Relaxed structures from a DFT study of an O vacancy near the interface of Al2O3 on 4H-SiC(0001)

They can include metastable forms and reference structures, such as a clean host or a free molecule. Learned potentials proposed many of the starting structures, and made any amorphous part.

A periodic cell (Al50C75H4O80Si75, charge +2), relaxed in r2SCAN:
284
Lattice="11.0974 0 0 -0.4268 11.0892 0 0.2194 0.2714 24.2736" pbc="T T T"
C 8.153 0.796 0.097
C 10.324 3.12 0.221
C 7.273 3.743 0.19
C 4.205 4.522 0.228
C 6.454 6.668 0.186
C 0.438 8.232 0.184
C 5.574 9.636 0.198
C 0.034 0.11 0.278
C 5.148 1.543 0.281
C 2.218 2.379 0.349
C 3.441 7.566 0.33
C 8.65 8.911 0.276
C 2.546 10.523 0.285
C 9.446 5.988 0.418
C 1.318 5.276 0.471
Si 6.461 0.282 0.793
Si 8.583 2.532 0.774
Si 5.557 3.298 0.817
Si 4.728 6.235 0.818
Si 6.873 8.408 0.805
Si 8.98 10.691 0.849
Si 0.453 1.865 0.858
Si 7.704 5.456 0.879
Si 1.711 7.065 0.896
Si 3.922 9.253 0.939
Si 0.846 9.927 0.891
Si 3.48 1.113 0.965
Si 9.902 7.714 0.988
Si 2.624 4.071 1.128
Si 10.698 4.764 1.068
C 6.459 0.323 2.719
C 8.595 2.54 2.71
C 5.583 3.294 2.739
C 4.733 6.256 2.741
C 6.897 8.45 2.724
C 9.016 10.684 2.749
C 3.467 1.084 2.82
C 0.492 1.827 2.764
C 7.721 5.486 2.774
C 1.755 7.002 2.796
C 9.883 7.722 2.841
C 3.884 9.243 2.805
C 0.908 9.946 2.778
C 2.614 4.035 2.929
C 10.719 4.767 2.893
Si 1.755 0.581 3.42
Si 9.865 1.321 3.384
Si 6.884 2.054 3.356
Si 8.989 4.255 3.427
Si 6.013 5.014 3.399
Si 8.156 7.217 3.407
Si 5.182 7.976 3.386
Si 2.184 8.724 3.434
Si 10.294 9.459 3.421
Si 7.309 10.183 3.374
Si 4.34 10.944 3.426
Si 3.918 2.798 3.469
Si 0.897 3.524 3.49
Si 3.048 5.79 3.453
Si 0.061 6.505 3.474
C 1.766 0.574 5.314
C 9.874 1.321 5.29
C 6.885 2.055 5.273
C 3.91 2.79 5.349
C 9.008 4.267 5.316
C 6.022 5.012 5.303
C 3.047 5.764 5.338
C 0.064 6.493 5.346
C 8.164 7.224 5.303
C 5.177 7.968 5.295
C 2.191 8.71 5.322
C 10.306 9.456 5.311
C 7.313 10.182 5.279
C 4.33 10.93 5.314
C 0.912 3.526 5.359
Si 6.467 0.331 5.914
Si 0.483 1.796 5.945
Si 8.585 2.546 5.924
Si 5.621 3.287 5.945
Si 7.731 5.502 5.937
Si 4.756 6.244 5.95
Si 9.871 7.728 5.937
Si 6.887 8.459 5.917
Si 3.9 9.202 5.938
Si 0.916 9.939 5.949
Si 9.02 10.682 5.915
Si 3.476 1.06 5.953
Si 2.629 4.029 5.963
Si 10.721 4.764 5.951
Si 1.767 6.988 5.964
C 6.466 0.325 7.801
C 3.479 1.056 7.843
C 0.495 1.79 7.826
C 8.589 2.548 7.818
C 5.627 3.286 7.842
C 10.729 4.763 7.83
C 7.742 5.506 7.83
C 4.759 6.233 7.849
C 1.768 6.973 7.846
C 9.877 7.727 7.821
C 6.888 8.456 7.807
C 3.898 9.193 7.836
C 0.927 9.924 7.842
C 9.03 10.677 7.805
C 2.635 4.023 7.853
Si 8.172 0.812 8.421
Si 10.309 3.028 8.426
Si 8.592 8.955 8.435
Si 5.612 9.687 8.43
Si 5.193 1.558 8.456
Si 2.204 2.293 8.46
Si 7.324 3.794 8.487
Si 4.349 4.501 8.496
Si 1.34 5.247 8.469
Si 9.45 6.005 8.456
Si 6.466 6.735 8.464
Si 3.474 7.463 8.472
Si 0.487 8.199 8.47
Si 2.626 10.427 8.499
Si 10.745 11.149 8.452
C 8.175 0.808 10.308
C 5.203 1.554 10.34
C 10.317 3.019 10.301
C 9.462 6.016 10.336
C 8.588 8.959 10.333
C 5.61 9.682 10.32
C 10.76 11.128 10.349
C 2.213 2.293 10.357
C 7.345 3.811 10.427
C 4.357 4.476 10.431
C 1.335 5.228 10.374
C 6.465 6.741 10.369
C 3.462 7.449 10.369
C 0.491 8.179 10.374
C 2.634 10.427 10.442
Si 6.467 0.319 10.913
Si 0.499 1.784 10.9
Si 8.626 2.525 10.863
Si 6.882 8.468 10.923
Si 9.034 10.679 10.924
Si 3.509 1.093 11.021
Si 2.617 4.014 10.955
Si 10.701 4.748 10.953
Si 7.782 5.577 11.044
Si 4.763 6.231 10.988
Si 1.76 6.934 10.982
Si 9.866 7.732 10.965
Si 3.919 9.164 10.972
Si 0.927 9.881 11.012
Si 5.661 3.23 11.059
H 0.48 1.769 12.388
O 8.665 2.407 12.534
H 4.742 6.23 12.484
O 6.453 0.236 12.562
O 3.528 1.328 12.638
O 10.577 4.69 12.55
O 9.706 7.914 12.62
O 6.818 8.527 12.635
O 4.088 9.089 12.61
O 9.132 10.729 12.568
O 5.785 3.016 12.713
O 2.614 4.045 12.661
O 7.899 5.873 12.66
O 1.815 6.854 12.659
O 0.873 9.62 12.67
Al 5.59 9.762 13.256
Al 7.197 2.377 13.586
Al 8.106 7.487 13.553
Al 3.319 2.688 13.698
Al 10.213 9.395 13.722
Al 9.691 1.032 13.756
Al 9.476 4.129 13.761
Al 1.904 8.369 13.799
Al 2.468 5.405 13.923
O 10.356 2.633 14.302
O 10.612 11.096 14.427
O 7.816 3.779 14.523
O 8.029 1.026 14.57
O 8.682 8.946 14.611
O 2.628 9.878 14.632
O 2.085 1.777 14.759
O 2.866 6.965 14.769
O 0.374 8.48 14.839
Al 1.256 11.057 14.813
O 3.756 4.015 14.852
O 1.176 4.601 14.983
O 5.473 10.087 15.014
O 9.664 5.381 15.079
Al 0.734 2.851 15.181
O 7.509 6.894 15.186
Al 7.728 5.186 15.61
Al 6.741 11.185 15.771
Al 0.061 5.628 15.923
Al 3.921 9.506 15.888
Al 8.189 8.373 16.224
Al 4.321 4.209 16.521
O 6.109 4.377 16.54
Al 2.976 7.086 16.531
O 0.791 10.663 16.578
O 6.391 1.498 16.663
O 4.648 7.873 16.701
Al 0.494 8.57 16.667
O 0.105 2.391 16.773
O 1.1 6.787 16.795
O 2.428 8.787 16.937
O 7.485 10.034 16.9
O 3.666 10.913 16.948
O 9.779 8.378 17.11
O 8.472 4.738 17.267
O 3.205 5.44 17.284
Al 7.125 3.13 17.409
Al 4.931 1.189 17.532
Al 0.473 0.877 17.576
O 4.102 2.753 17.609
O 11.053 4.854 17.552
O 8.639 2.281 17.723
Al 9.966 3.461 17.669
O 7.391 7.364 17.692
Al 2.125 10.452 17.837
Al 5.671 7.603 18.131
Al 1.576 5.365 18.233
O 2.065 1.108 18.347
Al 8.611 6.233 18.326
O 0.614 8.962 18.578
O 9.954 11.288 18.636
Al 7.259 10.126 18.673
Al 9.989 8.778 18.931
O 5.743 9.26 18.873
Al 3.056 2.42 19.037
O 1.892 3.748 19.08
O 5.129 0.692 19.23
O 6.42 3.255 19.17
Al 9.257 1.388 19.298
O 7.625 0.647 19.429
O 10.289 2.885 19.37
O 5.475 6.182 19.352
O 9.829 7.013 19.366
O 2.603 10.106 19.489
O 1.558 6.52 19.61
O 8.406 9.243 19.625
O 3.708 8.036 19.739
Al 1.922 8.368 19.676
Al 4.33 9.94 19.706
O 8.17 5.321 19.758
Al 6.523 4.874 19.923
Al 6.337 1.706 20.084
Al 0.692 3.044 20.179
O 3.676 2.275 20.7
Al 4.461 6.837 20.712
Al 9.354 6.156 20.922
O 1.149 1.497 20.992
O 10.38 9.564 21.098
O 9.489 1.023 21.188
O 0.631 4.347 21.296
Al 1.404 6.02 21.329
Al 8.541 9.102 21.447
Al 11.025 0.246 21.482
O 3.301 5.698 21.481
O 1.634 8.537 21.501
O 4.42 10.068 21.466
O 7.09 2.176 21.704
O 6.436 5.003 21.729
O 8.223 7.313 21.665
O 5.652 7.701 21.724
O 10.889 6.742 21.843
Al 2.698 1.522 21.943
O 7.175 10.196 21.939
O 9.169 4.607 22.037
Al 2.919 9.476 22.261
Al 8.161 0.797 22.374
Al 7.583 3.821 22.499
Al 6.813 6.658 22.51
Al -0.001 8.481 22.498
Al 5.649 9.374 22.541
Al 10.773 4.341 22.788
Al 3.303 4.604 22.88
O 2.616 11.088 22.976
O 0.37 0.338 23.125
O 2.707 2.856 23.126
O 9.32 9.088 23.14
O 3.719 8.254 23.2
O 1.542 5.272 23.26
H 5.306 1.805 23.458
H 9.693 6.337 23.605

A periodic cell (Al50C75H4O80Si75, charge +2), relaxed in r2SCAN:
284
Lattice="11.0974 0 0 -0.4268 11.0892 0 0.2194 0.2714 24.2736" pbc="T T T"
C 8.153 0.787 0.107
C 10.314 3.111 0.205
C 7.263 3.736 0.186
C 4.2 4.511 0.229
C 6.446 6.659 0.184
C 0.428 8.225 0.197
C 5.569 9.627 0.201
C 0.027 0.092 0.289
C 5.138 1.53 0.276
C 3.43 7.551 0.327
C 8.649 8.906 0.26
C 2.539 10.506 0.297
C 2.212 2.37 0.352
C 9.433 5.98 0.414
C 1.312 5.268 0.462
Si 6.453 0.273 0.789
Si 0.443 1.856 0.845
Si 8.573 2.525 0.769
Si 5.548 3.286 0.809
Si 4.718 6.226 0.81
Si 6.867 8.398 0.797
Si 7.692 5.446 0.876
Si 1.699 7.055 0.896
Si 3.912 9.238 0.934
Si 0.836 9.913 0.906
Si 8.972 10.68 0.857
Si 3.47 1.099 0.968
Si 9.891 7.705 0.984
Si 2.614 4.062 1.121
Si 10.687 4.755 1.054
C 6.439 0.309 2.713
C 8.576 2.527 2.705
C 5.563 3.278 2.73
C 4.712 6.244 2.731
C 6.879 8.439 2.716
C 3.446 1.068 2.818
C 0.469 1.812 2.753
C 7.701 5.473 2.768
C 1.731 6.989 2.793
C 9.858 7.711 2.837
C 3.863 9.23 2.799
C 0.884 9.933 2.787
C 8.993 10.669 2.752
C 2.59 4.023 2.92
C 10.697 4.754 2.88
Si 6.863 2.038 3.348
Si 1.729 0.569 3.415
Si 9.843 1.306 3.379
Si 8.966 4.24 3.418
Si 5.99 5 3.383
Si 3.022 5.776 3.439
Si 8.132 7.204 3.399
Si 5.161 7.964 3.372
Si 2.162 8.71 3.429
Si 10.267 9.445 3.424
Si 7.285 10.17 3.371
Si 4.32 10.93 3.421
Si 3.892 2.784 3.453
Si 0.87 3.51 3.476
Si 0.035 6.49 3.466
C 1.73 0.561 5.307
C 9.845 1.302 5.286
C 6.854 2.035 5.264
C 3.871 2.774 5.325
C 0.871 3.51 5.345
C 8.975 4.246 5.307
C 5.988 4.995 5.282
C 3.01 5.748 5.321
C 0.025 6.476 5.338
C 8.128 7.209 5.291
C 5.148 7.957 5.277
C 2.158 8.695 5.314
C 10.266 9.44 5.313
C 7.281 10.168 5.275
C 4.301 10.917 5.309
Si 6.437 0.312 5.918
Si 3.439 1.048 5.934
Si 0.45 1.784 5.943
Si 8.554 2.52 5.916
Si 5.58 3.267 5.911
Si 2.586 4.01 5.937
Si 10.681 4.747 5.945
Si 7.696 5.486 5.914
Si 4.722 6.232 5.915
Si 1.73 6.971 5.946
Si 9.83 7.71 5.93
Si 6.854 8.447 5.91
Si 3.87 9.187 5.923
Si 0.878 9.923 5.935
Si 8.981 10.669 5.922
C 6.429 0.301 7.814
C 3.434 1.041 7.821
C 0.455 1.779 7.832
C 8.548 2.516 7.811
C 5.566 3.26 7.793
C 2.58 4 7.823
C 10.679 4.744 7.831
C 7.696 5.484 7.8
C 4.714 6.224 7.8
C 1.722 6.953 7.826
C 9.824 7.706 7.814
C 6.849 8.443 7.797
C 3.86 9.178 7.815
C 0.88 9.907 7.823
C 8.98 10.668 7.818
Si 5.147 1.531 8.429
Si 10.257 3.009 8.436
Si 7.264 3.758 8.414
Si 4.29 4.497 8.422
Si 1.296 5.224 8.445
Si 9.395 5.986 8.449
Si 6.418 6.72 8.424
Si 3.432 7.449 8.431
Si 0.433 8.179 8.441
Si 8.549 8.943 8.448
Si 5.57 9.659 8.446
Si 10.698 11.135 8.443
Si 8.122 0.797 8.469
Si 2.169 2.274 8.459
Si 2.583 10.411 8.457
C 5.145 1.522 10.312
C 10.256 3.002 10.321
C 7.241 3.757 10.301
C 4.279 4.487 10.321
C 6.41 6.717 10.307
C 3.41 7.43 10.325
C 0.428 8.156 10.337
C 8.546 8.954 10.341
C 5.557 9.636 10.341
C 10.717 11.118 10.327
C 8.112 0.801 10.405
C 2.187 2.273 10.395
C 1.29 5.205 10.352
C 9.385 5.989 10.353
C 2.587 10.409 10.379
Si 0.451 1.762 10.91
Si 8.541 2.553 10.903
Si 5.534 3.236 10.894
Si 2.59 4.01 10.942
Si 10.662 4.735 10.948
Si 7.668 5.49 10.915
Si 4.717 6.217 10.922
Si 1.704 6.925 10.91
Si 3.852 9.133 10.931
Si 0.882 9.867 10.945
Si 6.388 0.265 10.994
Si 3.481 1.041 10.991
Si 9.805 7.718 10.97
Si 6.844 8.424 10.975
Si 9.002 10.672 10.963
H 0.486 1.725 12.382
H 4.678 6.197 12.417
O 10.647 4.736 12.55
O 6.144 0.15 12.586
O 8.474 2.812 12.554
O 5.498 3.236 12.594
O 7.582 5.375 12.562
O 1.764 6.878 12.589
O 9.716 7.885 12.643
O 6.889 8.298 12.589
O 3.711 9.124 12.601
O 0.902 9.611 12.592
O 9.212 10.751 12.591
O 3.668 1.112 12.703
O 2.715 4.062 12.669
Al 7.056 3.78 13.196
Al 4.342 10.622 13.475
Al 8.161 7.816 13.639
Al 3.594 2.724 13.673
Al 9.593 4.027 13.741
Al 2.33 5.548 13.735
Al 2.08 8.478 13.651
Al 10.389 9.443 13.707
Al 9.758 0.932 13.926
O 10.495 2.578 14.188
O 10.787 11.111 14.405
O 2.811 10.111 14.601
O 2.226 1.819 14.716
O 7.904 3.948 14.696
O 2.926 6.995 14.666
O 8.862 9.105 14.668
O 8.314 0.919 14.788
O 0.58 8.617 14.797
O 1.351 4.599 14.937
Al 1.352 11.157 14.911
O 4.136 3.757 14.962
O 9.908 5.333 15.028
Al 0.853 2.854 15.109
O 5.254 10.392 15.069
O 7.758 6.994 15.187
Al 8.154 5.361 15.696
Al 6.737 11.234 15.706
Al 0.25 5.572 15.963
Al 3.974 9.562 16.062
Al 8.3 8.516 16.268
Al 3.023 7.094 16.445
Al 4.479 4.183 16.602
Al 0.572 8.604 16.63
O 0.86 10.75 16.623
O 0.132 2.409 16.686
O 1.159 6.852 16.727
O 4.697 7.911 16.699
O 6.43 1.485 16.755
O 6.239 4.447 16.806
O 2.476 8.818 16.874
O 7.415 10.036 16.885
O 3.623 10.925 17.133
O 9.872 8.497 17.151
O 8.874 5.036 17.297
O 3.298 5.462 17.257
Al 7.089 3.041 17.453
Al 0.495 0.963 17.596
Al 4.97 1.179 17.599
O 0.282 4.774 17.559
O 4.178 2.749 17.717
Al 10.09 3.564 17.683
O 7.456 7.454 17.683
O 8.696 2.471 17.788
Al 2.071 10.47 17.98
Al 5.738 7.632 18.118
Al 1.79 5.321 18.322
Al 8.721 6.433 18.381
O 2.042 1.162 18.466
O 0.722 9.053 18.575
O 9.967 11.267 18.61
Al 7.246 10.174 18.656
O 5.747 9.281 18.893
Al 10.067 8.996 18.985
Al 3.166 2.39 19.138
O 2.088 3.776 19.236
O 5.171 0.695 19.301
Al 9.302 1.43 19.286
O 10.479 2.822 19.31
O 6.471 3.261 19.252
O 5.514 6.236 19.35
O 7.665 0.707 19.406
O 9.906 7.185 19.445
O 1.607 6.533 19.633
O 8.404 9.314 19.619
O 2.613 10.147 19.624
O 8.224 5.43 19.741
Al 1.946 8.372 19.728
Al 4.351 9.963 19.75
O 3.719 8.072 19.789
Al 6.587 4.923 19.88
Al 6.367 1.724 20.145
Al 0.808 3.046 20.218
Al 4.495 6.853 20.721
O 3.789 2.239 20.794
Al 9.388 6.222 20.939
O 1.21 1.512 21.073
O 10.398 9.603 21.056
O 9.527 1.075 21.184
O 0.616 4.376 21.288
Al 1.422 6.041 21.365
Al 8.545 9.128 21.426
Al 11.053 0.279 21.497
O 3.334 5.706 21.487
O 1.626 8.525 21.533
O 4.448 10.095 21.509
O 7.121 2.183 21.749
O 6.461 5.035 21.701
O 8.229 7.35 21.674
O 5.672 7.732 21.737
O 10.902 6.755 21.884
O 7.2 10.234 21.941
Al 2.767 1.497 21.992
O 9.161 4.635 22.029
Al 2.939 9.466 22.254
Al 8.203 0.822 22.387
Al 7.581 3.845 22.494
Al 6.826 6.673 22.507
Al -0.001 8.507 22.516
Al 5.687 9.4 22.546
Al 10.756 4.347 22.774
Al 3.325 4.597 22.872
O 2.606 11.061 23.003
O 2.714 2.853 23.139
O 9.331 9.098 23.122
O -0.09 11.326 23.142
O 3.697 8.227 23.198
O 1.564 5.272 23.252
H 5.299 1.791 23.453
H 9.677 6.337 23.603

A periodic cell (Al50C75H4O80Si75, charge +1, net moment 1 μB), relaxed in r2SCAN:
284
Lattice="11.0974 0 0 -0.4268 11.0892 0 0.2194 0.2714 24.2736" pbc="T T T"
C 8.17 0.774 0.118
C 10.318 3.052 0.209
C 7.305 3.722 0.207
C 4.273 4.414 0.173
C 6.477 6.631 0.222
C 0.432 8.181 0.215
C 5.582 9.604 0.179
C 0.048 0.066 0.296
C 5.164 1.488 0.308
C 3.422 7.484 0.268
C 8.674 8.89 0.252
C 2.579 10.449 0.284
C 2.207 2.31 0.373
C 1.284 5.206 0.373
C 9.449 5.953 0.423
Si 6.476 0.24 0.799
Si 8.597 2.495 0.785
Si 5.597 3.242 0.833
Si 4.73 6.162 0.759
Si 6.885 8.374 0.786
Si 0.449 1.814 0.878
Si 7.72 5.423 0.899
Si 1.696 6.986 0.863
Si 3.915 9.178 0.893
Si 0.863 9.871 0.886
Si 8.99 10.657 0.853
Si 3.481 1.044 0.979
Si 2.628 4.027 0.999
Si 10.693 4.712 1.043
Si 9.904 7.671 0.985
C 6.453 0.266 2.721
C 8.584 2.49 2.721
C 5.585 3.236 2.743
C 4.718 6.194 2.7
C 6.891 8.408 2.71
C 3.456 1.025 2.824
C 0.475 1.773 2.776
C 2.6 3.993 2.844
C 7.715 5.439 2.785
C 1.733 6.935 2.771
C 9.863 7.676 2.84
C 3.874 9.172 2.77
C 0.896 9.894 2.778
C 9.005 10.636 2.753
C 10.7 4.709 2.876
Si 5.168 7.915 3.35
Si 1.738 0.526 3.415
Si 9.852 1.27 3.389
Si 6.875 1.996 3.358
Si 3.893 2.755 3.426
Si 8.978 4.202 3.426
Si 5.999 4.963 3.378
Si 3.028 5.727 3.408
Si 8.142 7.171 3.401
Si 2.169 8.659 3.405
Si 10.28 9.409 3.417
Si 7.299 10.132 3.373
Si 4.328 10.878 3.407
Si 0.891 3.48 3.455
Si 0.041 6.446 3.455
C 1.736 0.518 5.308
C 9.848 1.263 5.293
C 6.859 1.993 5.272
C 3.872 2.739 5.309
C 0.884 3.475 5.334
C 8.982 4.208 5.316
C 5.993 4.958 5.28
C 3.017 5.706 5.302
C 0.031 6.437 5.334
C 8.134 7.173 5.296
C 5.155 7.913 5.264
C 2.165 8.651 5.3
C 10.274 9.402 5.31
C 7.288 10.128 5.277
C 4.307 10.871 5.3
Si 6.44 0.27 5.915
Si 3.446 1.009 5.921
Si 0.456 1.747 5.934
Si 8.559 2.482 5.92
Si 5.58 3.229 5.904
Si 2.593 3.975 5.928
Si 10.692 4.708 5.941
Si 7.701 5.448 5.913
Si 4.723 6.193 5.909
Si 1.738 6.928 5.937
Si 9.839 7.673 5.927
Si 6.857 8.407 5.908
Si 3.875 9.142 5.913
Si 0.886 9.879 5.93
Si 8.988 10.629 5.921
C 6.427 0.261 7.813
C 3.439 1.003 7.812
C 0.456 1.741 7.824
C 8.55 2.478 7.814
C 5.567 3.223 7.791
C 2.584 3.965 7.817
C 10.685 4.707 7.831
C 7.697 5.445 7.801
C 4.713 6.187 7.8
C 1.729 6.913 7.824
C 9.831 7.669 7.813
C 6.85 8.404 7.798
C 3.863 9.137 7.811
C 0.884 9.862 7.821
C 8.982 10.627 7.816
Si 5.148 1.495 8.426
Si 2.169 2.237 8.444
Si 10.26 2.973 8.435
Si 7.264 3.718 8.415
Si 4.29 4.459 8.424
Si 9.397 5.951 8.443
Si 6.418 6.682 8.423
Si 3.433 7.413 8.441
Si 8.551 8.902 8.447
Si 5.57 9.62 8.449
Si 2.586 10.371 8.45
Si 10.701 11.094 8.435
Si 8.121 0.756 8.462
Si 1.302 5.189 8.453
Si 0.441 8.132 8.452
C 5.141 1.489 10.315
C 10.255 2.967 10.323
C 7.24 3.715 10.308
C 4.275 4.449 10.328
C 9.381 5.959 10.34
C 6.409 6.679 10.307
C 3.416 7.4 10.341
C 8.545 8.914 10.341
C 5.556 9.6 10.348
C 10.715 11.075 10.318
C 8.105 0.759 10.39
C 2.179 2.237 10.365
C 1.293 5.168 10.361
C 0.438 8.103 10.357
C 2.585 10.372 10.37
Si 0.454 1.722 10.894
Si 8.54 2.504 10.899
Si 5.53 3.202 10.899
Si 10.657 4.711 10.941
Si 7.67 5.453 10.906
Si 4.717 6.181 10.926
Si 0.882 9.823 10.943
Si 8.996 10.637 10.946
Si 6.383 0.228 11
Si 3.461 1.012 10.967
Si 2.579 3.962 10.957
Si 1.725 6.872 10.974
Si 9.806 7.683 10.98
Si 6.843 8.385 10.981
Si 3.851 9.108 10.954
H 0.503 1.68 12.363
H 4.69 6.154 12.423
O 10.591 4.78 12.533
O 7.584 5.328 12.546
O 8.468 2.703 12.557
O 5.505 3.208 12.63
O 1.862 6.811 12.645
O 6.886 8.253 12.596
O 3.702 9.158 12.624
O 0.892 9.572 12.586
O 9.175 10.742 12.575
O 5.703 11.218 12.596
O 3.629 1.101 12.672
O 2.71 3.971 12.651
O 9.702 7.876 12.655
Al 7.109 3.733 13.189
Al 4.246 10.732 13.452
Al 3.745 2.77 13.675
Al 8.161 7.807 13.66
Al 2.053 8.436 13.675
Al 10.358 9.472 13.698
Al 9.759 1 13.845
Al 9.642 4.086 13.788
Al 2.622 5.448 13.907
O 10.545 2.615 14.109
O 10.78 11.16 14.318
O 2.784 10.163 14.617
O 7.956 3.97 14.684
O 3.995 4.345 14.727
O 2.943 7.086 14.74
O 8.816 9.129 14.676
O 8.392 0.95 14.831
O 2.256 1.851 14.805
O 0.535 8.679 14.808
Al 1.299 11.186 14.928
O 1.377 4.609 15.002
Al 0.85 2.886 15.109
O 9.959 5.323 15.088
O 7.772 6.984 15.213
O 5.142 10.722 15.172
Al 7.227 0.249 15.771
Al 8.187 5.352 15.753
Al 0.296 5.565 16.055
Al 3.893 9.701 16.128
Al 4.748 1.398 16.172
Al 8.23 8.556 16.284
Al 4.498 4.442 16.43
Al 2.933 7.225 16.503
O 11.074 2.451 16.623
Al 0.453 8.659 16.64
O 0.689 10.799 16.615
O 6.418 1.572 16.746
O 1.093 6.948 16.732
O 6.268 4.498 16.769
O 4.62 8.084 16.794
O 2.39 8.951 16.877
O 7.333 10.084 16.921
O 4.087 2.816 17.109
O 3.499 11.194 17.071
O 9.777 8.547 17.178
O 9.011 5.184 17.341
O 3.339 5.595 17.281
Al 0.289 1.031 17.623
Al 6.905 3.059 17.651
O 0.45 4.733 17.671
O 7.353 7.511 17.699
Al 10.119 3.63 17.761
Al 1.961 10.506 17.908
O 8.59 2.714 18.076
Al 5.684 7.821 18.212
O 1.903 1.175 18.421
Al 8.7 6.575 18.398
Al 1.978 5.221 18.454
O 9.708 11.245 18.542
Al 3.369 2.16 18.58
O 0.638 9.137 18.612
Al 7.133 10.345 18.704
O 5.561 9.511 18.912
Al 9.952 9.174 19.016
O 10.723 2.594 19.178
O 2.472 3.603 19.224
O 6.204 3.504 19.34
Al 9.181 1.497 19.382
O 2.71 10.074 19.412
O 7.413 0.863 19.503
O 4.669 1.214 19.473
O 5.398 6.504 19.509
O 9.878 7.315 19.458
O 8.21 9.331 19.609
O 1.733 6.48 19.708
Al 4.337 10.497 19.715
O 8.173 5.563 19.756
Al 1.816 8.448 19.845
Al 6.512 5.158 19.936
Al 1.09 2.846 20.094
Al 5.954 2.098 20.445
O 3.436 8.179 20.582
Al 9.465 6.312 20.94
O 10.229 9.751 20.926
O 1.544 1.38 21.052
Al 4.447 6.92 21.07
O 9.638 1.212 21.186
O 0.697 4.188 21.159
Al 1.524 5.823 21.444
Al 8.545 9.203 21.408
Al 11.171 0.303 21.491
O 1.385 9.065 21.529
O 4.539 10.363 21.471
O 4.442 2.577 21.595
O 3.443 5.49 21.598
O 8.299 7.414 21.713
O 7.226 2.356 21.78
O 6.474 5.167 21.77
O -0.055 6.843 21.759
O 5.752 7.903 21.861
O 9.269 4.695 22.005
Al 3.045 9.342 22.047
O 7.296 10.384 21.954
Al 3.016 1.442 22.127
Al 8.283 0.964 22.377
Al 7.674 3.971 22.516
Al 5.787 9.618 22.493
Al 3.943 4.073 22.613
Al 6.902 6.799 22.571
Al 0.022 8.516 22.554
Al 10.861 4.18 22.716
O 2.745 10.955 23.034
O 0.373 0.343 23.146
O 3.514 8.018 23.109
O 9.389 9.15 23.109
O 2.616 2.811 23.173
O 1.245 5.228 23.214
H 5.36 1.75 23.487
H 9.721 6.271 23.61
